Relaxed surfaces of Hf2CN (R-3m)

Miller indices refer to the conventional cell with roughly a = 3.2 Å, c = 15.8 Å. A slab's termination, or an adsorbate's site, needn't be the most stable one. Unless it was free, the lattice is the bulk crystal's, which may come from another functional.

A (10-14) slab (6 C, 12 Hf and 6 N atoms), relaxed in r2SCAN:
24
Lattice="3.2422 0 0 0 6.4867 0 0 0 26.4904" pbc="T T F"
N 1.621 1.634 7.525
C 1.621 4.852 7.488
Hf 0 3.258 7.627
Hf 0 6.477 7.603
Hf 1.621 1.594 9.835
N 0 3.247 9.762
Hf 1.621 4.896 9.821
C 0 6.485 9.784
Hf 0 0.018 12.075
C 1.621 1.622 12.117
Hf 0 3.223 12.109
N 1.621 4.863 12.111
Hf 1.621 1.638 14.382
C 0 3.239 14.374
Hf 1.621 4.844 14.415
N 0 6.485 14.379
N 1.621 1.615 16.728
Hf 0 3.268 16.656
C 1.621 4.863 16.706
Hf 0 6.452 16.669
Hf 1.621 1.604 18.863
Hf 1.621 4.872 18.887
C 0 0.01 19.002
N 0 3.227 18.966

A (10-14) slab with Hf4N2 beyond the crystal's formula (8 C, 20 Hf and 10 N atoms), relaxed in r2SCAN:
38
Lattice="3.2422 0 0 0 12.9734 0 0 0 24.1974" pbc="T T F"
N 1.621 1.731 7.492
N 1.621 8.02 7.504
C 1.621 11.334 7.481
Hf 0 3.15 7.63
Hf 0 6.574 7.594
Hf 0 9.774 7.632
Hf 0 12.93 7.609
N 0 3.236 9.766
C 0 6.478 9.78
N 0 9.736 9.76
Hf 1.621 11.383 9.834
C 0 12.963 9.795
Hf 1.621 1.601 9.858
Hf 1.621 4.88 9.919
Hf 1.621 8.065 9.859
Hf 0 0.012 12.079
C 1.621 1.612 12.1
Hf 0 3.2 12.112
N 1.621 4.864 12.099
Hf 0 6.528 12.086
C 1.621 8.115 12.098
Hf 0 9.716 12.118
N 1.621 11.351 12.099
Hf 1.621 1.663 14.338
Hf 1.621 4.847 14.279
Hf 1.621 8.126 14.339
C 0 3.25 14.417
N 0 6.492 14.431
C 0 9.738 14.403
Hf 1.621 11.318 14.363
N 0 12.965 14.437
Hf 0 3.154 16.604
Hf 0 6.578 16.567
Hf 0 9.771 16.589
Hf 0 12.927 16.566
N 1.621 1.707 16.694
N 1.621 7.997 16.705
C 1.621 11.367 16.716
